Relaxed point defects in AlP (F-43m)

Each is one defect in a periodic cell, named by the atoms that it adds and removes. Nearby atoms may have rearranged, and its site needn't be the most stable one. Unless it was free, the lattice is the bulk crystal's, which may come from another functional.

Cu in place of one Al atom (Al26CuP27, charge -2), relaxed in r2SCAN:
54
Lattice="-8.2192 0 8.2192 0 8.2192 8.2192 -8.2192 8.2192 0" pbc="T T T"
P -4.111 4.122 4.109
P -6.853 6.854 4.096
P -9.595 9.595 4.102
Al -5.486 5.492 5.485
Al -8.221 8.219 5.465
Al -10.955 10.963 5.483
P -6.846 4.102 6.847
P -9.591 6.849 6.848
P -12.337 9.595 6.843
P -6.848 9.593 6.848
P -9.589 12.344 6.85
P -4.097 6.853 6.853
Cu -8.217 0.007 8.219
Al -8.218 5.463 8.219
Al -10.973 8.22 8.218
Al -5.465 8.219 8.222
Al -8.219 10.973 8.219
Al -13.732 10.921 8.263
Al -10.923 13.732 8.268
P -15.112 9.551 9.545
P -9.59 4.103 9.592
P -6.848 6.848 9.592
P -12.341 6.854 9.584
P -9.59 9.593 9.591
P -4.102 9.594 9.595
P -12.33 12.327 9.579
P -6.851 12.344 9.588
P -9.554 15.111 9.554
Al -13.737 8.267 10.919
Al -16.395 10.921 10.925
Al -8.267 13.733 10.923
Al -10.927 16.394 10.928
Al -10.954 5.492 10.953
Al -8.217 8.22 10.975
Al -10.969 10.964 10.974
Al -5.484 10.962 10.954
Al -13.69 13.682 10.968
P -9.585 6.851 12.34
P -12.328 9.574 12.33
P -6.843 9.595 12.338
P -15.079 12.327 12.327
P -9.575 12.326 12.333
P -12.327 15.074 12.329
Al -10.917 8.265 13.739
Al -8.262 10.919 13.736
Al -13.685 10.965 13.688
Al -16.39 13.732 13.735
Al -10.965 13.681 13.692
Al -13.728 16.393 13.729
P -9.543 9.547 15.115
P -12.324 12.326 15.082
P -15.103 15.111 15.103
Al -10.921 10.92 16.397
Al -13.734 13.733 16.39

Cu in place of one Al atom (Al26CuP27), relaxed in r2SCAN:
54
Lattice="-8.2192 0 8.2192 0 8.2192 8.2192 -8.2192 8.2192 0" pbc="T T T"
Al -2.685 0.022 2.68
Al -2.758 5.466 2.728
P -4.119 4.083 4.101
P -6.846 6.832 4.104
P -9.572 9.585 4.093
Al -2.757 2.71 5.466
Al -10.968 5.496 5.476
Al -5.481 5.464 5.475
Al -0.033 5.462 5.469
Al -8.213 8.206 5.466
P -6.866 4.107 6.846
P -4.108 6.837 6.834
P -9.599 6.865 6.845
P -6.845 9.581 6.834
P -9.602 12.282 6.834
P -12.359 9.583 6.863
Cu -8.222 0.035 8.213
Al -5.527 2.733 8.245
Al -8.231 5.484 8.21
Al -2.727 5.469 8.191
Al -10.985 8.207 8.224
Al -5.473 8.208 8.201
Al -8.225 10.93 8.214
Al -5.509 13.688 8.226
P -9.512 15.025 9.523
P -9.594 4.106 9.575
P -12.353 6.838 9.588
P -6.862 6.863 9.574
P -15.118 9.533 9.565
P -9.611 9.582 9.587
P -4.096 9.583 9.559
P -12.343 12.337 9.586
P -6.851 12.288 9.589
Al -8.192 2.744 10.928
Al -5.488 5.5 10.946
Al -13.729 8.24 10.942
Al -8.241 8.209 10.956
Al -5.479 10.928 10.956
Al -10.98 10.958 10.958
Al -8.206 13.677 10.954
P -9.611 6.835 12.315
P -12.336 9.577 12.322
P -6.883 9.586 12.331
P -15.063 12.34 12.316
P -9.614 12.336 12.324
P -12.337 15.092 12.321
Al -10.944 8.24 13.705
Al -5.551 8.24 13.743
Al -13.697 10.957 13.681
Al -8.267 10.958 13.716
P -9.556 9.532 15.084
P -12.336 12.336 15.052
P -15.165 15.025 15.118
Al -10.93 10.951 16.392

Cu in place of one Al atom (Al26CuP27, charge +2), relaxed in r2SCAN:
54
Lattice="-8.2192 0 8.2192 0 8.2192 8.2192 -8.2192 8.2192 0" pbc="T T T"
Al -5.489 2.768 2.732
Al -2.731 5.446 2.733
Al -8.191 5.527 2.746
Al -8.232 10.922 2.745
Al -2.756 0.061 2.754
Al -5.427 8.186 2.792
P -4.107 4.097 4.112
P -6.835 6.845 4.144
P -9.584 9.58 4.143
Al -2.782 8.201 5.436
Al -5.466 0.06 5.462
Al -2.729 2.766 5.49
Al -5.487 5.445 5.489
Al -10.947 5.484 5.491
Al -8.209 8.214 5.508
Al -5.491 10.966 5.493
P -4.144 6.851 6.837
P -6.862 4.06 6.859
P -9.578 6.834 6.86
P -12.297 9.579 6.853
P -6.858 9.604 6.858
P -9.582 12.357 6.856
Cu -8.222 0.1 8.217
Al -13.696 5.528 8.25
Al -8.219 5.457 8.218
Al -2.737 5.536 8.182
Al -10.932 8.215 8.228
Al -5.507 8.217 8.213
Al -13.695 10.921 8.201
Al -2.743 10.923 8.228
Al -8.216 10.985 8.222
P -9.576 4.062 9.579
P -12.293 6.844 9.601
P -6.864 6.837 9.577
P -15.043 9.451 9.619
P -9.58 9.604 9.579
P -4.14 9.583 9.585
P -12.324 12.333 9.591
P -6.853 12.358 9.585
P -9.558 15.146 9.571
Al -5.494 5.489 10.944
Al -8.226 8.219 10.933
Al -10.947 10.964 10.947
P -9.6 6.85 12.296
P -12.329 9.62 12.329
P -6.854 9.584 12.3
P -15.066 12.334 12.334
P -9.593 12.333 12.32
P -12.329 15.047 12.327
Al -8.25 5.533 13.698
Al -8.219 10.925 13.691
P -9.604 9.461 15.05
P -12.332 12.331 15.067
P -15.088 15.146 15.098

Cu in place of one Al atom (Al26CuP27, charge -1, atomic moments summing to 0.6 μB), relaxed in r2SCAN:
54
Lattice="-8.2192 0 8.2192 0 8.2192 8.2192 -8.2192 8.2192 0" pbc="T T T"
Al -10.912 8.219 2.697
P -4.109 4.112 4.109
P -6.845 6.849 4.102
P -9.577 9.596 4.1
Al -2.748 2.724 5.474
Al -10.961 5.483 5.478
Al -5.482 5.482 5.483
Al -8.211 8.217 5.469
Al -8.213 13.703 5.496
P -4.098 6.848 6.845
P -9.588 6.861 6.85
P -6.843 9.593 6.845
P -9.596 12.311 6.84
P -6.851 4.112 6.852
P -12.341 9.592 6.862
Cu -8.217 0.036 8.22
Al -8.219 5.478 8.221
Al -10.97 8.215 8.227
Al -5.466 8.216 8.212
Al -8.22 10.955 8.219
Al -10.937 13.704 8.225
Al -5.501 13.704 8.213
Al -13.729 10.946 8.257
P -9.531 15.064 9.536
P -9.587 4.111 9.588
P -12.342 6.851 9.593
P -6.848 6.861 9.588
P -15.099 9.559 9.565
P -9.595 9.592 9.594
P -4.097 9.593 9.578
P -12.329 12.339 9.59
P -6.843 12.312 9.596
Al -13.724 8.257 10.937
Al -16.399 10.949 10.932
Al -8.225 13.703 10.942
Al -10.958 5.483 10.953
Al -8.226 8.214 10.97
Al -5.473 10.944 10.965
Al -10.967 10.966 10.971
Al -13.694 13.704 10.962
P -9.595 6.848 12.337
P -12.326 9.584 12.33
P -6.862 9.593 12.338
P -15.065 12.34 12.329
P -9.588 12.339 12.332
P -12.327 15.089 12.33
Al -5.525 8.218 13.742
Al -10.931 8.256 13.724
Al -8.256 10.946 13.729
Al -13.685 10.965 13.69
P -9.556 9.558 15.095
P -12.326 12.339 15.071
P -15.127 15.063 15.121
Al -10.925 10.944 16.401

Cu in place of one Al atom (Al26CuP27, charge +1, atomic moments summing to 0.6 μB), relaxed in r2SCAN:
54
Lattice="-8.2192 0 8.2192 0 8.2192 8.2192 -8.2192 8.2192 0" pbc="T T T"
Al -5.488 5.498 0.023
Al -2.726 0.047 2.721
Al -8.199 5.496 2.74
Al -2.738 5.454 2.736
Al -8.217 10.937 2.725
Al -5.464 8.208 2.759
P -4.114 4.089 4.107
P -6.839 6.837 4.127
P -9.577 9.581 4.121
Al -5.503 0.046 5.491
Al -2.741 2.74 5.479
Al -10.961 5.489 5.48
Al -5.484 5.454 5.484
Al -0.028 5.5 5.479
Al -8.211 8.207 5.488
P -4.126 6.846 6.835
P -6.853 9.595 6.844
P -9.592 12.323 6.846
P -6.866 4.081 6.851
P -9.591 6.845 6.851
P -12.323 9.581 6.859
Cu -8.233 0.071 8.208
Al -8.224 5.47 8.214
Al -2.736 5.503 8.189
Al -10.955 8.209 8.227
Al -5.493 8.213 8.205
Al -13.719 10.935 8.218
Al -8.221 10.958 8.218
P -9.584 4.083 9.576
P -12.315 6.837 9.599
P -6.864 6.85 9.576
P -15.074 9.489 9.591
P -9.598 9.595 9.584
P -4.12 9.583 9.568
P -12.337 12.332 9.587
P -6.852 12.322 9.589
P -9.543 15.087 9.555
Al -5.493 5.492 10.944
Al -8.234 8.215 10.945
Al -10.965 10.964 10.954
Al -5.485 10.957 10.953
P -9.603 6.844 12.311
P -12.338 9.602 12.322
P -6.87 9.586 12.316
P -15.069 12.333 12.322
P -9.602 12.337 12.32
P -12.337 15.071 12.322
Al -10.979 8.226 13.676
Al -8.248 10.943 13.702
Al -13.705 10.965 13.696
P -9.588 9.502 15.062
P -12.336 12.335 15.06
P -15.111 15.088 15.11
Al -10.95 10.941 16.417
